Relaxed point defects in In2VAsO8 (Pmmn)

Each is one defect in a periodic cell, named by the atoms that it adds and removes. Nearby atoms may have rearranged, and its site needn't be the most stable one. Unless it was free, the lattice is the bulk crystal's, which may come from another functional.

One O vacancy (As8In16O63V8), relaxed in r2SCAN:
95
Lattice="11.3104 0 0 5.6552 -6.7571 8.3675 -11.3104 0 -16.7351" pbc="T T T"
O -8.486 -1.668 -14.427
O -5.65 -1.677 -14.431
O -2.833 -1.677 -14.431
O 0.003 -1.668 -14.427
As -4.241 -1.681 -13.439
As 1.414 -1.672 -13.436
O -4.241 -3.126 -12.61
O 1.414 -3.116 -12.601
O -4.241 -0.243 -12.601
O 1.414 -0.241 -12.588
In -4.241 -3.362 -10.525
In 1.414 -3.343 -10.51
In -4.241 -0.017 -10.511
In 1.414 -0.016 -10.501
O -5.61 -1.692 -10.267
O -2.872 -1.692 -10.267
O 0.039 -1.691 -10.256
O 2.788 -1.691 -10.256
V -1.421 -1.678 -9.26
V 4.248 -1.678 -9.26
O -4.241 -6.431 -8.416
O -4.241 -3.715 -8.441
O 1.414 -3.688 -8.419
O 1.414 -6.404 -8.319
O -1.432 -3.014 -8.277
O 4.26 -3.014 -8.277
O -1.417 -0.293 -8.345
O 4.245 -0.293 -8.345
V -4.241 -5.064 -7.471
V 1.414 -5.004 -7.408
O -2.791 -5.061 -6.47
O 5.618 -5.061 -6.47
O -0.057 -4.991 -6.436
O 2.885 -4.991 -6.436
In -1.394 -6.704 -6.213
In 4.222 -6.704 -6.213
In -1.508 -3.329 -6.163
In 4.335 -3.329 -6.163
O 0.009 -1.669 -6.061
O 2.819 -1.669 -6.061
O -2.839 -1.607 -5.99
O 5.666 -1.607 -5.99
As 1.414 -1.67 -5.071
As 7.069 -1.471 -4.869
O 7.069 -3.072 -4.26
O 1.414 -3.103 -4.223
O 1.414 -0.23 -4.224
O -1.408 -6.499 -4.128
O 4.236 -6.499 -4.128
O -1.412 -3.613 -4.084
O 4.24 -3.613 -4.084
As -1.41 -5.067 -3.277
As 4.238 -5.067 -3.277
O -0.001 -5.071 -2.286
O 2.829 -5.071 -2.286
O 5.646 -5.077 -2.286
O 8.492 -5.077 -2.286
In 1.414 -3.36 -2.151
In 7.069 -3.364 -2.209
In 1.414 -0.017 -2.138
In 7.069 -0.001 -2.023
O 0.037 -1.679 -1.885
O 2.79 -1.679 -1.885
O 5.707 -1.646 -1.901
O 8.431 -1.646 -1.901
V 4.245 -1.667 -0.892
V 9.893 -1.667 -0.892
O 1.414 -6.409 -0.054
O 1.414 -3.683 -0.057
O 7.069 -3.71 -0.1
O 7.069 -6.427 -0.038
O 4.253 -3.027 0.057
O 9.885 -3.027 0.057
O 4.247 -0.307 0.06
O 9.891 -0.307 0.06
V 1.414 -5.047 0.893
V 7.069 -5.048 0.886
O 2.862 -5.048 1.903
O 5.609 -5.047 1.888
O 8.529 -5.047 1.888
O 11.277 -5.048 1.903
In 4.241 -6.737 2.121
In 9.897 -6.737 2.121
In 4.235 -3.378 2.157
In 9.903 -3.378 2.157
O 4.133 -6.503 4.224
O 10.005 -6.503 4.224
O 4.23 -3.627 4.25
O 9.908 -3.627 4.25
As 4.226 -5.073 5.071
As 9.912 -5.073 5.071
O 5.634 -5.081 6.059
O 8.504 -5.081 6.059
O 11.335 -5.084 6.061
O 14.114 -5.084 6.061
